Relaxed structures: C2/m GaTe(20-1) on R-3m SrZrN2(10-14)

2 cells of GaTe(20-1) on 4 of SrZrN2(10-14), with [010] along [3-2-1-1]; the film is strained by +2.8% and −3.8% in the plane and +0.4% along its normal. The learned potential PET-MAD placed the film on the substrate, for up to three pairs of terminations. DFT then relaxed up to 6 Å on each side of the interface, with the rest of the substrate held and the rest of the film rigid, and the same atoms of each slab alone.

The interface (36 Ga, 80 N, 40 Sr, 36 Te and 40 Zr atoms), relaxed in r2SCAN+rVV10:
232
Lattice="3.3697 7.0762 0 -10.1092 7.0762 0 0 0 60.48" pbc="T T F"
Sr -8.425 6.736 7.422
Sr -5.055 6.736 7.422
Sr -1.685 6.736 7.422
Sr 1.685 6.736 7.422
N -0.008 1.75 7.644
N -6.747 8.826 7.644
N -3.377 8.826 7.644
N -0.008 8.826 7.644
Zr -1.683 3.191 7.853
N -6.745 4.767 7.862
N -3.376 4.767 7.862
N -0.006 4.767 7.862
Zr -8.423 10.267 7.853
Zr -5.053 10.267 7.853
Zr -1.683 10.267 7.853
N -6.745 11.843 7.862
N -1.687 3.311 9.933
N -8.426 10.387 9.933
N -5.057 10.387 9.933
N -1.687 10.387 9.933
Sr 0.001 1.275 10.094
Zr -6.741 4.92 10.055
Zr -3.371 4.92 10.055
Zr -0.001 4.92 10.055
Sr -6.738 8.351 10.094
Sr -3.368 8.351 10.094
Sr 0.001 8.351 10.094
Zr -6.741 11.996 10.055
N -8.426 6.377 10.218
N -5.056 6.377 10.218
N -1.687 6.377 10.218
N 1.683 6.377 10.218
N -6.74 4.934 12.348
N -3.37 4.934 12.348
N 0 4.934 12.348
N -6.74 12.01 12.348
Sr -1.685 2.919 12.51
Zr -8.424 6.457 12.51
Zr -5.055 6.457 12.51
Zr -1.685 6.457 12.51
Zr 1.685 6.457 12.51
Sr -8.424 9.995 12.51
Sr -5.055 9.995 12.51
Sr -1.685 9.995 12.51
N 0 0.905 12.671
N -6.74 7.981 12.671
N -3.37 7.981 12.671
N 0 7.981 12.671
N -8.424 6.538 14.786
N -5.055 6.538 14.786
N -1.685 6.538 14.786
N 1.685 6.538 14.786
Zr 0 0.986 14.947
Sr -3.37 4.524 14.947
Sr 0 4.524 14.947
Zr -6.74 8.062 14.947
Zr -3.37 8.062 14.947
Zr 0 8.062 14.947
Sr -6.74 11.6 14.947
Sr -3.37 11.6 14.947
N -1.685 2.51 15.109
N -8.424 9.586 15.109
N -5.055 9.586 15.109
N -1.685 9.586 15.109
N 0 1.067 17.223
N -6.74 8.143 17.223
N -3.37 8.143 17.223
N 0 8.143 17.223
Zr -1.685 2.591 17.385
Sr -8.424 6.129 17.385
Sr -5.055 6.129 17.385
Sr -1.685 6.129 17.385
Sr 1.685 6.129 17.385
Zr -8.424 9.667 17.385
Zr -5.055 9.667 17.385
Zr -1.685 9.667 17.385
N -3.37 4.115 17.546
N 0 4.115 17.546
N -6.74 11.191 17.546
N -3.37 11.191 17.546
N -1.685 2.672 19.661
N -8.424 9.748 19.661
N -5.055 9.748 19.661
N -1.685 9.748 19.661
Sr 0 0.657 19.822
Zr -3.37 4.195 19.822
Zr 0 4.195 19.822
Sr -6.74 7.734 19.822
Sr -3.37 7.734 19.822
Sr 0 7.734 19.822
Zr -6.74 11.272 19.822
Zr -3.37 11.272 19.822
N -5.055 5.719 19.984
N -1.685 5.719 19.984
N 1.685 5.719 19.984
N -5.055 12.796 19.984
N -3.37 4.276 22.098
N 0 4.276 22.098
N -6.74 11.352 22.098
N -3.37 11.352 22.098
Sr -1.685 2.262 22.26
Zr -5.055 5.8 22.26
Zr -1.685 5.8 22.26
Zr 1.685 5.8 22.26
Sr -8.424 9.338 22.26
Sr -5.055 9.338 22.26
Sr -1.685 9.338 22.26
Zr -5.055 12.876 22.26
N 0 0.248 22.421
N -6.74 7.324 22.421
N -3.37 7.324 22.421
N 0 7.324 22.421
N -5.055 5.881 24.536
N -1.685 5.881 24.536
N 1.685 5.881 24.536
N -5.055 12.957 24.536
Zr 0 0.329 24.697
Sr -3.37 3.867 24.697
Sr 0 3.867 24.697
Zr -6.74 7.405 24.697
Zr -3.37 7.405 24.697
Zr 0 7.405 24.697
Sr -6.74 10.943 24.697
Sr -3.37 10.943 24.697
N -1.685 1.853 24.858
N -8.424 8.929 24.858
N -5.055 8.929 24.858
N -1.685 8.929 24.858
N -0.003 0.411 26.986
N -6.737 7.488 26.988
N -3.367 7.49 26.98
N 0.001 7.49 26.984
Sr -5.049 5.52 27.134
Sr -1.685 5.522 27.138
Sr 1.682 5.52 27.134
Sr -5.053 12.594 27.13
Zr -1.689 1.865 27.155
Zr -8.423 8.947 27.157
Zr -5.055 8.942 27.157
Zr -1.687 8.935 27.16
N -3.366 3.469 27.291
N -0.002 3.474 27.288
N -6.737 10.542 27.27
N -3.363 10.544 27.29
N -1.69 2.009 29.346
N -8.439 9.087 29.327
N -5.051 9.076 29.342
Zr -3.365 3.58 29.365
Zr -0.004 3.577 29.365
N -1.686 9.079 29.35
Zr -6.734 10.66 29.358
Zr -3.355 10.65 29.365
N -5.056 5.01 29.581
N -1.689 5.014 29.584
N 1.686 5.012 29.584
N -5.056 12.077 29.568
Sr -0.008 0.064 29.799
Sr -6.732 7.136 29.796
Sr -0.002 7.13 29.848
Sr -3.367 7.123 29.854
Te -6.719 10.508 32.552
Te -8.406 7.004 32.751
Te -0.83 3.312 33.215
Te -2.471 10.627 33.25
Te 0.863 6.849 33.299
Te -4.175 7.126 33.341
Ga -8.599 9.328 33.981
Ga -6.943 12.713 33.966
Ga -4.765 9.602 34.121
Ga -6.41 5.957 34.163
Ga -2.288 1.874 34.924
Ga -0.632 5.342 34.919
Ga -2.742 6.414 35.55
Ga -1.082 9.959 35.514
Ga -8.704 9.331 36.38
Ga -7.036 12.823 36.374
Ga -4.894 9.623 36.54
Ga -6.574 6.079 36.567
Te -0.876 1.142 37.118
Te 0.773 4.704 37.154
Te -4.232 4.953 37.191
Te -2.547 8.492 37.191
Te -6.769 8.345 37.91
Te -5.084 11.883 37.91
Te -1.668 3.714 40.108
Te 0.017 7.252 40.108
Te -4.207 7.114 40.834
Te -2.522 10.652 40.834
Te -9.261 7.393 40.932
Te -7.576 10.931 40.932
Ga -1.86 5.972 41.46
Ga -0.175 9.51 41.46
Ga 0.244 2.781 41.718
Ga 1.929 6.319 41.718
Ga -5.678 5.641 42.489
Ga -3.993 9.179 42.489
Ga -7.805 6.698 43.111
Ga -6.12 10.236 43.111
Ga -1.933 6.01 43.875
Ga -0.248 9.547 43.875
Ga 0.165 2.822 44.13
Ga 1.85 6.36 44.13
Te -4.22 4.937 44.662
Te -2.535 8.476 44.662
Te -7.594 8.76 44.766
Te -5.909 12.298 44.766
Te -1.707 1.538 45.485
Te -0.022 5.076 45.485
Te -5.03 7.521 47.682
Te -3.345 11.059 47.682
Te -9.254 7.383 48.409
Te -7.569 10.921 48.409
Te -2.514 4.123 48.507
Te -0.829 7.661 48.507
Ga -6.907 6.248 49.051
Ga -5.222 9.787 49.051
Ga -3.121 6.585 49.282
Ga -1.436 10.123 49.282
Ga 1.051 2.386 50.065
Ga 2.736 5.924 50.065
Ga -1.078 3.425 50.695
Ga 0.607 6.963 50.695
Ga -7.043 6.303 51.46
Ga -5.358 9.841 51.46
Ga -3.239 6.642 51.687
Ga -1.554 10.18 51.687
Te -2.576 1.97 52.337
Te -0.891 5.508 52.337
Te -7.637 8.759 52.266
Te -5.952 12.297 52.266
Te -5.117 5.367 53.05
Te -3.432 8.905 53.05

The strained slab of C2/m GaTe(20-1) alone (36 Ga and 36 Te atoms), relaxed in r2SCAN+rVV10:
72
Lattice="3.3697 7.0762 0 -10.1092 7.0762 0 0 0 33.6" pbc="T T F"
Te -8.393 6.957 6.552
Te -6.707 10.495 6.552
Te -0.825 3.279 7.284
Te 0.86 6.817 7.285
Te -4.172 7.095 7.337
Te -2.487 10.634 7.336
Ga -8.584 9.22 7.909
Ga -6.899 12.758 7.91
Ga -6.458 6.015 8.131
Ga -4.773 9.553 8.13
Ga -2.296 1.811 8.934
Ga -0.612 5.349 8.934
Ga -2.754 6.399 9.537
Ga -1.069 9.937 9.537
Ga -8.689 9.266 10.321
Ga -7.004 12.804 10.321
Ga -6.589 6.067 10.545
Ga -4.904 9.605 10.545
Te -0.856 1.106 11.117
Te 0.828 4.644 11.117
Te -4.242 4.938 11.186
Te -2.557 8.476 11.186
Te -6.779 8.33 11.906
Te -5.094 11.868 11.906
Te -1.677 3.699 14.103
Te 0.007 7.237 14.103
Te -4.217 7.099 14.829
Te -2.532 10.637 14.829
Te -9.271 7.378 14.928
Te -7.586 10.916 14.928
Ga -1.87 5.956 15.456
Ga -0.185 9.495 15.456
Ga 0.235 2.766 15.713
Ga 1.919 6.304 15.713
Ga -5.688 5.626 16.485
Ga -4.003 9.164 16.485
Ga -7.815 6.683 17.106
Ga -6.13 10.221 17.106
Ga -1.943 5.994 17.871
Ga -0.258 9.532 17.871
Ga 0.155 2.807 18.125
Ga 1.84 6.345 18.125
Te -4.23 4.922 18.658
Te -2.545 8.46 18.658
Te -7.604 8.745 18.761
Te -5.919 12.283 18.761
Te -1.717 1.522 19.481
Te -0.032 5.061 19.481
Te -5.04 7.506 21.678
Te -3.355 11.044 21.678
Te -9.264 7.367 22.404
Te -7.579 10.905 22.404
Te -2.524 4.108 22.503
Te -0.839 7.646 22.503
Ga -6.917 6.233 23.047
Ga -5.232 9.771 23.047
Ga -3.131 6.569 23.278
Ga -1.446 10.107 23.278
Ga 1.041 2.371 24.06
Ga 2.726 5.909 24.06
Ga -1.088 3.41 24.691
Ga 0.597 6.948 24.691
Ga -7.053 6.288 25.455
Ga -5.368 9.826 25.455
Ga -3.249 6.627 25.682
Ga -1.564 10.165 25.682
Te -2.586 1.955 26.332
Te -0.901 5.493 26.332
Te -7.647 8.744 26.262
Te -5.962 12.282 26.262
Te -5.126 5.352 27.045
Te -3.442 8.89 27.045
